Relaxed structures from a DFT study of N(CH3)2 adsorbed on Ir(111)

They can include metastable forms and reference structures, such as a clean host or a free molecule. Learned potentials proposed many of the starting structures, and made any amorphous part.

A slab (C2H6Ir96N), relaxed in rev-vdW-DF2 with the first 64 atoms held:
105
Lattice="10.9144 0 0 -5.4572 9.4522 0 0 0 27.5" pbc="T T F"
Ir 1.364 0.788 6
Ir 4.093 0.788 6
Ir 6.822 0.788 6
Ir 9.55 0.788 6
Ir 0 3.151 6
Ir 2.729 3.151 6
Ir 5.457 3.151 6
Ir 8.186 3.151 6
Ir -1.364 5.514 6
Ir 1.364 5.514 6
Ir 4.093 5.514 6
Ir 6.822 5.514 6
Ir -2.729 7.877 6
Ir 0 7.877 6
Ir 2.729 7.877 6
Ir 5.457 7.877 6
Ir 0 0 8.228
Ir 2.729 0 8.228
Ir 5.457 0 8.228
Ir 8.186 0 8.228
Ir -1.364 2.363 8.228
Ir 1.364 2.363 8.228
Ir 4.093 2.363 8.228
Ir 6.822 2.363 8.228
Ir -2.729 4.726 8.228
Ir 0 4.726 8.228
Ir 2.729 4.726 8.228
Ir 5.457 4.726 8.228
Ir -4.093 7.089 8.228
Ir -1.364 7.089 8.228
Ir 1.364 7.089 8.228
Ir 4.093 7.089 8.228
Ir 0 1.575 10.456
Ir 2.729 1.575 10.456
Ir 5.457 1.575 10.456
Ir 8.186 1.575 10.456
Ir -1.364 3.938 10.456
Ir 1.364 3.938 10.456
Ir 4.093 3.938 10.456
Ir 6.822 3.938 10.456
Ir -2.729 6.301 10.456
Ir 0 6.301 10.456
Ir 2.729 6.301 10.456
Ir 5.457 6.301 10.456
Ir -4.093 8.665 10.456
Ir -1.364 8.665 10.456
Ir 1.364 8.665 10.456
Ir 4.093 8.665 10.456
Ir 1.364 0.788 12.684
Ir 4.093 0.788 12.684
Ir 6.822 0.788 12.684
Ir 9.55 0.788 12.684
Ir 0 3.151 12.684
Ir 2.729 3.151 12.684
Ir 5.457 3.151 12.684
Ir 8.186 3.151 12.684
Ir -1.364 5.514 12.684
Ir 1.364 5.514 12.684
Ir 4.093 5.514 12.684
Ir 6.822 5.514 12.684
Ir -2.729 7.877 12.684
Ir 0 7.877 12.684
Ir 2.729 7.877 12.684
Ir 5.457 7.877 12.684
Ir 0.001 -0.001 14.9
Ir 2.736 0 14.9
Ir 5.465 0.008 14.906
Ir 8.19 0.01 14.902
Ir 4.12 2.347 14.939
Ir 9.53 2.341 14.938
Ir 1.367 2.353 14.913
Ir 6.824 2.357 14.897
Ir -2.721 4.72 14.895
Ir 0.003 4.71 14.891
Ir 2.732 4.711 14.894
Ir 5.458 4.724 14.892
Ir -4.087 7.09 14.897
Ir -1.358 7.089 14.897
Ir 1.369 7.089 14.892
Ir 4.094 7.089 14.9
Ir 6.827 4.003 17.045
Ir 1.378 8.589 17.041
Ir 0.007 1.562 17.092
Ir 2.747 1.559 17.091
Ir -1.344 3.937 17.078
Ir 1.373 3.93 17.082
Ir 4.095 3.94 17.081
Ir -2.704 6.309 17.082
Ir 0.009 6.278 17.079
Ir 2.744 6.277 17.077
Ir 5.46 6.311 17.078
Ir -4.081 8.661 17.086
Ir -1.363 8.652 17.08
Ir 4.115 8.65 17.084
Ir 5.492 1.583 17.212
Ir 8.175 1.585 17.208
N 6.836 1.562 18.874
H 6.832 3.691 19.203
H 1.39 8.88 19.175
C 6.838 0.379 19.754
C 6.834 2.735 19.77
H 5.931 0.374 20.38
H 7.742 0.384 20.386
H 5.93 2.722 20.401
H 7.74 2.725 20.399

A slab (C2H6Ir96N), relaxed in rev-vdW-DF2 with the first 64 atoms held:
105
Lattice="10.9144 0 0 -5.4572 9.4522 0 0 0 27.5" pbc="T T F"
Ir 1.364 0.788 6
Ir 4.093 0.788 6
Ir 6.822 0.788 6
Ir 9.55 0.788 6
Ir 0 3.151 6
Ir 2.729 3.151 6
Ir 5.457 3.151 6
Ir 8.186 3.151 6
Ir -1.364 5.514 6
Ir 1.364 5.514 6
Ir 4.093 5.514 6
Ir 6.822 5.514 6
Ir -2.729 7.877 6
Ir 0 7.877 6
Ir 2.729 7.877 6
Ir 5.457 7.877 6
Ir 0 0 8.228
Ir 2.729 0 8.228
Ir 5.457 0 8.228
Ir 8.186 0 8.228
Ir -1.364 2.363 8.228
Ir 1.364 2.363 8.228
Ir 4.093 2.363 8.228
Ir 6.822 2.363 8.228
Ir -2.729 4.726 8.228
Ir 0 4.726 8.228
Ir 2.729 4.726 8.228
Ir 5.457 4.726 8.228
Ir -4.093 7.089 8.228
Ir -1.364 7.089 8.228
Ir 1.364 7.089 8.228
Ir 4.093 7.089 8.228
Ir 0 1.575 10.456
Ir 2.729 1.575 10.456
Ir 5.457 1.575 10.456
Ir 8.186 1.575 10.456
Ir -1.364 3.938 10.456
Ir 1.364 3.938 10.456
Ir 4.093 3.938 10.456
Ir 6.822 3.938 10.456
Ir -2.729 6.301 10.456
Ir 0 6.301 10.456
Ir 2.729 6.301 10.456
Ir 5.457 6.301 10.456
Ir -4.093 8.665 10.456
Ir -1.364 8.665 10.456
Ir 1.364 8.665 10.456
Ir 4.093 8.665 10.456
Ir 1.364 0.788 12.684
Ir 4.093 0.788 12.684
Ir 6.822 0.788 12.684
Ir 9.55 0.788 12.684
Ir 0 3.151 12.684
Ir 2.729 3.151 12.684
Ir 5.457 3.151 12.684
Ir 8.186 3.151 12.684
Ir -1.364 5.514 12.684
Ir 1.364 5.514 12.684
Ir 4.093 5.514 12.684
Ir 6.822 5.514 12.684
Ir -2.729 7.877 12.684
Ir 0 7.877 12.684
Ir 2.729 7.877 12.684
Ir 5.457 7.877 12.684
Ir -1.357 2.364 14.898
Ir 1.366 2.361 14.897
Ir 4.097 2.361 14.897
Ir 6.825 2.361 14.897
Ir -2.719 4.726 14.897
Ir 0.008 4.741 14.927
Ir 2.728 4.726 14.895
Ir 5.461 4.724 14.897
Ir -4.083 7.089 14.898
Ir -1.332 7.07 14.943
Ir 1.355 7.075 14.926
Ir 4.095 7.089 14.897
Ir -5.453 9.45 14.894
Ir -2.724 9.444 14.898
Ir 0.005 9.444 14.897
Ir 2.731 9.445 14.898
Ir 0.011 1.568 17.08
Ir 2.741 1.569 17.082
Ir 5.469 1.573 17.082
Ir 8.2 1.567 17.087
Ir -1.37 3.916 17.07
Ir 1.4 3.908 17.075
Ir 4.108 3.929 17.084
Ir 6.83 3.929 17.082
Ir -2.748 6.288 17.078
Ir 2.773 6.285 17.075
Ir 5.469 6.294 17.082
Ir -4.087 8.661 17.079
Ir -1.363 8.688 17.078
Ir 1.381 8.681 17.07
Ir 4.105 8.659 17.08
Ir 0.004 6.299 17.301
N 0.047 6.275 19.235
H -1.205 4.596 19.498
H 0.888 8.193 19.498
C -0.401 5.142 20.022
C 0.814 7.223 20.019
H 0.435 4.432 20.185
H 1.847 6.848 20.174
H -0.771 5.484 21.004
H 0.341 7.372 21.005

A slab (C2H6Ir96N), relaxed in rev-vdW-DF2 with the first 64 atoms held:
105
Lattice="10.9144 0 0 -5.4572 9.4522 0 0 0 27.5" pbc="T T F"
Ir 1.364 0.788 6
Ir 4.093 0.788 6
Ir 6.822 0.788 6
Ir 9.55 0.788 6
Ir 0 3.151 6
Ir 2.729 3.151 6
Ir 5.457 3.151 6
Ir 8.186 3.151 6
Ir -1.364 5.514 6
Ir 1.364 5.514 6
Ir 4.093 5.514 6
Ir 6.822 5.514 6
Ir -2.729 7.877 6
Ir 0 7.877 6
Ir 2.729 7.877 6
Ir 5.457 7.877 6
Ir 0 0 8.228
Ir 2.729 0 8.228
Ir 5.457 0 8.228
Ir 8.186 0 8.228
Ir -1.364 2.363 8.228
Ir 1.364 2.363 8.228
Ir 4.093 2.363 8.228
Ir 6.822 2.363 8.228
Ir -2.729 4.726 8.228
Ir 0 4.726 8.228
Ir 2.729 4.726 8.228
Ir 5.457 4.726 8.228
Ir -4.093 7.089 8.228
Ir -1.364 7.089 8.228
Ir 1.364 7.089 8.228
Ir 4.093 7.089 8.228
Ir 0 1.575 10.456
Ir 2.729 1.575 10.456
Ir 5.457 1.575 10.456
Ir 8.186 1.575 10.456
Ir -1.364 3.938 10.456
Ir 1.364 3.938 10.456
Ir 4.093 3.938 10.456
Ir 6.822 3.938 10.456
Ir -2.729 6.301 10.456
Ir 0 6.301 10.456
Ir 2.729 6.301 10.456
Ir 5.457 6.301 10.456
Ir -4.093 8.665 10.456
Ir -1.364 8.665 10.456
Ir 1.364 8.665 10.456
Ir 4.093 8.665 10.456
Ir 1.364 0.788 12.684
Ir 4.093 0.788 12.684
Ir 6.822 0.788 12.684
Ir 9.55 0.788 12.684
Ir 0 3.151 12.684
Ir 2.729 3.151 12.684
Ir 5.457 3.151 12.684
Ir 8.186 3.151 12.684
Ir -1.364 5.514 12.684
Ir 1.364 5.514 12.684
Ir 4.093 5.514 12.684
Ir 6.822 5.514 12.684
Ir -2.729 7.877 12.684
Ir 0 7.877 12.684
Ir 2.729 7.877 12.684
Ir 5.457 7.877 12.684
Ir 0.003 -0.001 14.898
Ir 2.739 0.001 14.895
Ir 5.463 0.005 14.92
Ir 8.185 0.001 14.897
Ir 4.119 2.347 14.931
Ir 6.801 2.344 14.935
Ir 1.373 2.363 14.899
Ir 9.548 2.362 14.898
Ir 0.004 4.724 14.896
Ir 2.733 4.718 14.899
Ir 5.462 4.717 14.901
Ir 8.188 4.718 14.896
Ir -4.089 7.087 14.898
Ir -1.358 7.088 14.898
Ir 1.367 7.087 14.899
Ir 4.097 7.088 14.898
Ir 0.013 1.568 17.082
Ir 2.716 1.564 17.08
Ir 8.226 1.565 17.079
Ir -1.348 3.934 17.08
Ir 1.366 3.936 17.082
Ir 4.089 3.961 17.076
Ir 6.844 3.958 17.072
Ir -2.715 6.295 17.087
Ir 0.011 6.299 17.08
Ir 2.74 6.296 17.082
Ir 5.47 6.299 17.082
Ir -1.376 8.648 17.073
Ir 1.397 8.642 17.076
Ir -4.085 8.657 17.082
Ir 4.108 8.658 17.085
Ir 5.469 1.588 17.296
N 5.473 1.558 19.231
H 4.591 3.398 19.748
H 6.364 3.395 19.75
H -0.856 9.145 19.668
H 0.914 9.158 19.665
C 5.481 0.31 19.952
C 5.477 2.78 20.003
H 5.484 0.476 21.04
H 5.475 2.564 21.082
